Relaxed structures: P63/mmc AlTi4N3(0001) on F-43m ZnSe(111)A

7 cells of AlTi4N3(0001) on 4 of ZnSe(111)A, with [1-540] along [10-1]; the film is strained by +1.3% and +1.3% in the plane and −0.7% along its normal. The learned potential PET-MAD placed the film on the substrate, for up to three pairs of terminations. DFT then relaxed up to 6 Å on each side of the interface, with the rest of the substrate held and the rest of the film rigid, and the same atoms of each slab alone.

The interface (7 Al, 21 N, 28 Se, 28 Ti and 28 Zn atoms), relaxed in r2SCAN+rVV10:
112
Lattice="7.9828 0 0 -3.9914 6.9133 0 0 0 44.8" pbc="T T F"
Zn 5.972 1.14 6.593
Se -1.987 5.759 7.259
Se -0.062 2.266 7.358
Se 4.044 2.282 7.386
Se 2.007 5.814 7.391
Zn 1.977 3.442 8.124
Zn -1.993 3.614 8.308
Zn -3.844 6.835 8.309
Zn -0.131 6.833 8.312
Se 1.993 3.455 10.603
Se -1.996 3.461 10.733
Se -3.987 6.91 10.735
Se -0.004 6.912 10.738
Zn 1.996 1.152 11.507
Zn 5.987 1.152 11.507
Zn 0 4.609 11.507
Zn 3.991 4.609 11.507
Se 1.996 1.152 13.951
Se 5.987 1.152 13.951
Se 0 4.609 13.951
Se 3.991 4.609 13.951
Zn 0 2.304 14.766
Zn 3.991 2.304 14.766
Zn -1.996 5.761 14.766
Zn 1.996 5.761 14.766
Se 0 2.304 17.21
Se 3.991 2.304 17.21
Se -1.996 5.761 17.21
Se 1.996 5.761 17.21
Zn 0 0 18.025
Zn 3.991 0 18.025
Zn -1.996 3.457 18.025
Zn 1.996 3.457 18.025
Se 0 0 20.469
Se 3.991 0 20.469
Se -1.996 3.457 20.469
Se 1.996 3.457 20.469
Zn 1.996 1.152 21.284
Zn 5.987 1.152 21.284
Zn 0 4.609 21.284
Zn 3.991 4.609 21.284
Se 2 1.144 23.683
Se 0.053 4.501 23.748
Se 5.877 1.14 23.763
Se 4.039 4.696 23.752
Zn -0.041 2.173 24.543
Zn -1.873 5.766 24.539
Zn 3.915 2.398 24.553
Zn 1.993 5.741 24.719
Zn 5.481 0.265 26.869
Se 0.124 1.268 26.911
Se 3.044 2.712 26.905
Zn 1.035 4.619 26.877
Zn 3.485 5.492 26.88
Se -1.14 6.356 26.883
Se 5.985 3.448 27.036
Ti 3.682 0.845 28.869
Ti 6.542 1.822 28.881
Ti 1.409 2.767 28.864
Ti 4.299 3.795 28.874
Ti -0.855 4.75 28.878
Ti -3.102 6.755 28.876
Ti 1.99 5.764 29.116
N 7.159 0.169 30.035
N 2.004 1.15 30.022
N 4.835 2.132 30.005
N -0.274 3.113 30.008
N 2.564 4.091 30.037
N -2.553 5.111 30.011
N 0.271 6.104 30.041
Ti 5.427 0.506 31.241
Ti 0.295 1.456 31.2
Ti 3.122 2.488 31.198
Ti -1.984 3.455 31.215
Ti 0.833 4.43 31.244
Ti 3.738 5.421 31.234
Ti -1.387 6.426 31.205
N 3.711 0.818 32.469
N 6.577 1.813 32.468
N 1.439 2.784 32.471
N 4.284 3.767 32.468
N -0.858 4.771 32.468
N 2.006 5.751 32.479
N -3.125 6.743 32.469
Ti 7.139 0.15 33.699
Ti 2.007 1.137 33.699
Ti 4.858 2.125 33.699
Ti -0.274 3.112 33.699
Ti 2.577 4.1 33.699
Ti -2.554 5.088 33.699
Ti 0.297 6.075 33.699
N 5.43 0.478 34.885
N 0.299 1.466 34.885
N 3.15 2.453 34.885
N -1.982 3.441 34.885
N 0.869 4.429 34.885
N 3.72 5.416 34.885
N -1.412 6.404 34.885
Ti 3.719 0.806 36.023
Ti 6.57 1.794 36.023
Ti 1.438 2.782 36.023
Ti 4.289 3.769 36.023
Ti -0.842 4.757 36.023
Ti 2.009 5.744 36.023
Ti -3.123 6.732 36.023
Al 7.145 0.142 38.234
Al 2.013 1.13 38.234
Al 4.864 2.118 38.234
Al -0.267 3.105 38.234
Al 2.584 4.093 38.234
Al -2.548 5.081 38.234
Al 0.303 6.068 38.234

The strained slab of P63/mmc AlTi4N3(0001) alone (7 Al, 21 N and 28 Ti atoms), relaxed in r2SCAN+rVV10:
56
Lattice="7.9828 0 0 -3.9914 6.9133 0 0 0 22.4" pbc="T T F"
Ti 3.72 0.818 6.543
Ti 6.571 1.806 6.543
Ti 1.44 2.793 6.543
Ti 4.29 3.781 6.543
Ti -0.841 4.769 6.543
Ti 2.01 5.756 6.543
Ti -3.122 6.744 6.543
N 7.137 0.161 7.639
N 2.005 1.148 7.639
N 4.856 2.136 7.639
N -0.275 3.123 7.639
N 2.575 4.111 7.639
N -2.556 5.099 7.639
N 0.295 6.086 7.639
Ti 5.424 0.492 8.846
Ti 0.292 1.48 8.846
Ti 3.143 2.468 8.846
Ti -1.989 3.455 8.846
Ti 0.862 4.443 8.846
Ti 3.713 5.43 8.846
Ti -1.418 6.418 8.846
N 3.713 0.818 10.1
N 6.564 1.806 10.1
N 1.432 2.794 10.1
N 4.283 3.781 10.1
N -0.849 4.769 10.1
N 2.002 5.756 10.1
N -3.13 6.744 10.1
Ti 7.134 0.153 11.326
Ti 2.002 1.141 11.326
Ti 4.853 2.128 11.326
Ti -0.279 3.116 11.326
Ti 2.572 4.104 11.326
Ti -2.56 5.091 11.326
Ti 0.291 6.079 11.326
N 5.425 0.482 12.513
N 0.294 1.47 12.513
N 3.145 2.457 12.513
N -1.987 3.445 12.513
N 0.864 4.432 12.513
N 3.715 5.42 12.513
N -1.417 6.408 12.513
Ti 3.714 0.81 13.651
Ti 6.565 1.798 13.651
Ti 1.433 2.785 13.651
Ti 4.284 3.773 13.651
Ti -0.848 4.761 13.651
Ti 2.003 5.748 13.651
Ti -3.128 6.736 13.651
Al 7.14 0.146 15.862
Al 2.008 1.134 15.862
Al 4.859 2.122 15.862
Al -0.272 3.109 15.862
Al 2.579 4.097 15.862
Al -2.553 5.084 15.862
Al 0.298 6.072 15.862

The interface (7 Al, 21 N, 28 Se, 28 Ti and 28 Zn atoms), relaxed in r2SCAN+rVV10:
112
Lattice="7.9828 0 0 -3.9914 6.9133 0 0 0 46.08" pbc="T T F"
Se 3.997 2.266 6.697
Se -1.95 5.787 6.703
Se 1.966 5.786 6.698
Zn 4 0.006 7.676
Zn 2.423 3.704 7.725
Zn 5.571 3.703 7.726
Zn 3.998 6.431 7.725
Se 0.004 0.018 10.099
Se 3.994 0.002 10.126
Se 1.983 3.449 10.098
Se -1.98 3.45 10.102
Zn 2.017 1.144 10.923
Zn 5.972 1.144 10.922
Zn 0.002 4.631 10.922
Zn 3.991 4.611 10.931
Se 1.996 1.152 13.368
Se 5.987 1.152 13.368
Se 0 4.609 13.368
Se 3.991 4.609 13.368
Zn 0 2.304 14.183
Zn 3.991 2.304 14.183
Zn -1.996 5.761 14.183
Zn 1.996 5.761 14.183
Se 0 2.304 16.627
Se 3.991 2.304 16.627
Se -1.996 5.761 16.627
Se 1.996 5.761 16.627
Zn 0 0 17.442
Zn 3.991 0 17.442
Zn -1.996 3.457 17.442
Zn 1.996 3.457 17.442
Se 0 0 19.886
Se 3.991 0 19.886
Se -1.996 3.457 19.886
Se 1.996 3.457 19.886
Zn 1.996 1.152 20.701
Zn 5.987 1.152 20.701
Zn 0 4.609 20.701
Zn 3.991 4.609 20.701
Se 1.996 1.152 23.145
Se 5.987 1.152 23.145
Se 0 4.609 23.145
Se 3.991 4.609 23.145
Zn -0.025 2.3 23.903
Zn 4.018 2.303 23.927
Zn 2.001 5.779 23.944
Zn -1.987 5.751 24.053
Se -0.275 2.248 26.308
Se 4.159 2.327 26.33
Se 1.973 5.719 26.428
Zn 1.91 3.325 26.527
Se -1.966 5.835 26.532
Zn -1.976 3.629 27.614
Zn 3.887 6.787 27.61
Zn 0.137 6.896 27.639
Se 1.946 1.69 28.46
Ti 6.601 2.312 30.083
Ti 4.346 4.289 30.074
Ti -0.819 5.223 30.072
Ti 2.038 6.238 30.059
Ti 0.873 0.309 30.204
Ti 3.748 1.284 30.171
Ti 1.497 3.293 30.204
N 5.498 0.96 31.2
N 0.32 1.969 31.247
N 3.188 2.964 31.244
N -1.961 3.929 31.23
N 0.874 4.966 31.214
N 3.719 5.884 31.244
N -1.374 6.887 31.221
Ti 7.155 0.648 32.431
Ti 4.876 2.619 32.424
Ti -0.243 3.606 32.433
Ti 2.609 4.601 32.432
Ti -2.513 5.58 32.431
Ti 0.319 6.565 32.42
Ti 2.039 1.619 32.463
N 0.89 0.314 33.691
N 3.756 1.307 33.687
N 6.597 2.292 33.679
N 1.464 3.286 33.691
N 4.314 4.268 33.679
N -0.817 5.259 33.68
N 2.035 6.243 33.679
Ti 5.455 0.984 34.914
Ti 0.323 1.971 34.914
Ti 3.174 2.959 34.914
Ti -1.958 3.947 34.914
Ti 0.893 4.934 34.914
Ti 3.744 5.922 34.914
Ti -1.388 6.909 34.914
N 7.167 0.656 36.101
N 2.035 1.644 36.101
N 4.886 2.631 36.101
N -0.246 3.619 36.101
N 2.605 4.606 36.101
N -2.527 5.594 36.101
N 0.324 6.582 36.101
Ti 0.895 0.326 37.239
Ti 3.746 1.313 37.239
Ti 6.597 2.301 37.239
Ti 1.465 3.288 37.239
Ti 4.316 4.276 37.239
Ti -0.816 5.264 37.239
Ti 2.036 6.251 37.239
Al 5.464 0.986 39.45
Al 0.332 1.973 39.45
Al 3.183 2.961 39.45
Al -1.949 3.948 39.45
Al 0.902 4.936 39.45
Al 3.753 5.924 39.45
Al -1.379 6.911 39.45
